Relaxed structures: Y2CdSe4

The Y and Cd atoms of Y2CdSe4 were arranged in different patterns on the sites that they share. All patterns used one cell of 14 atoms with 6 of these sites, and the atoms and the lattice relaxed.

Y2CdSe4 (P-6m2), relaxed in PBEsol (VASP):
{"group": "P-6m2", "cell": {"a": 4.814, "c": 11.168}, "sites": [["Cd", "1f", "2/3", "1/3", 0.5], ["Se", "1c", "1/3", "2/3", 0], ["Se", "1d", "1/3", "2/3", 0.5], ["Se", "2i", "2/3", "1/3", 0.2543], ["Y", "2h", "1/3", "2/3", 0.2319]]}

Y2CdSe4 (P3m1), P3m1 order with 75% unlike pairs, unstable to distortion according to a learned potential, relaxed in PBEsol (VASP):
{"group": "P3m1", "cell": {"a": 4.745, "c": 23.288}, "sites": [["Cd", "1b", "1/3", "2/3", 0.9025], ["Cd", "1c", "2/3", "1/3", 0.2523], ["Se", "1b", "1/3", "2/3", 0.0094], ["Se", "1b", "1/3", "2/3", 0.2535], ["Se", "1b", "1/3", "2/3", 0.4931], ["Se", "1b", "1/3", "2/3", 0.7348], ["Se", "1c", "2/3", "1/3", 0.1359], ["Se", "1c", "2/3", "1/3", 0.3737], ["Se", "1c", "2/3", "1/3", 0.6267], ["Se", "1c", "2/3", "1/3", 0.8678], ["Y", "1b", "1/3", "2/3", 0.1171], ["Y", "1b", "1/3", "2/3", 0.3793], ["Y", "1b", "1/3", "2/3", 0.602], ["Y", "1c", "2/3", "1/3", 0.752]]}

Y2CdSe4 (P3m1), P3m1 order with 50% unlike pairs, relaxed in PBEsol (VASP):
{"group": "P3m1", "cell": {"a": 4.669, "c": 12.127}, "sites": [["Cd", "1a", 0, 0, 0.2012], ["Se", "1a", 0, 0, 0.5253], ["Se", "1a", 0, 0, 0.9935], ["Se", "1b", "1/3", "2/3", 0.2672], ["Se", "1b", "1/3", "2/3", 0.7313], ["Y", "1a", 0, 0, 0.7885], ["Y", "1b", "1/3", "2/3", 0.4929]]}

Y2CdSe4 (P3m1), P3m1 order with 25% unlike pairs, unstable to distortion according to a learned potential, relaxed in PBEsol (VASP):
{"group": "P3m1", "cell": {"a": 4.674, "c": 24.076}, "sites": [["Cd", "1b", "1/3", "2/3", 0.8898], ["Cd", "1c", "2/3", "1/3", 0.7572], ["Se", "1b", "1/3", "2/3", 0.2535], ["Se", "1b", "1/3", "2/3", 0.5028], ["Se", "1b", "1/3", "2/3", 0.7364], ["Se", "1b", "1/3", "2/3", 0.9999], ["Se", "1c", "2/3", "1/3", 0.1351], ["Se", "1c", "2/3", "1/3", 0.368], ["Se", "1c", "2/3", "1/3", 0.6188], ["Se", "1c", "2/3", "1/3", 0.8678], ["Y", "1b", "1/3", "2/3", 0.1018], ["Y", "1b", "1/3", "2/3", 0.4001], ["Y", "1b", "1/3", "2/3", 0.6175], ["Y", "1c", "2/3", "1/3", 0.2511]]}
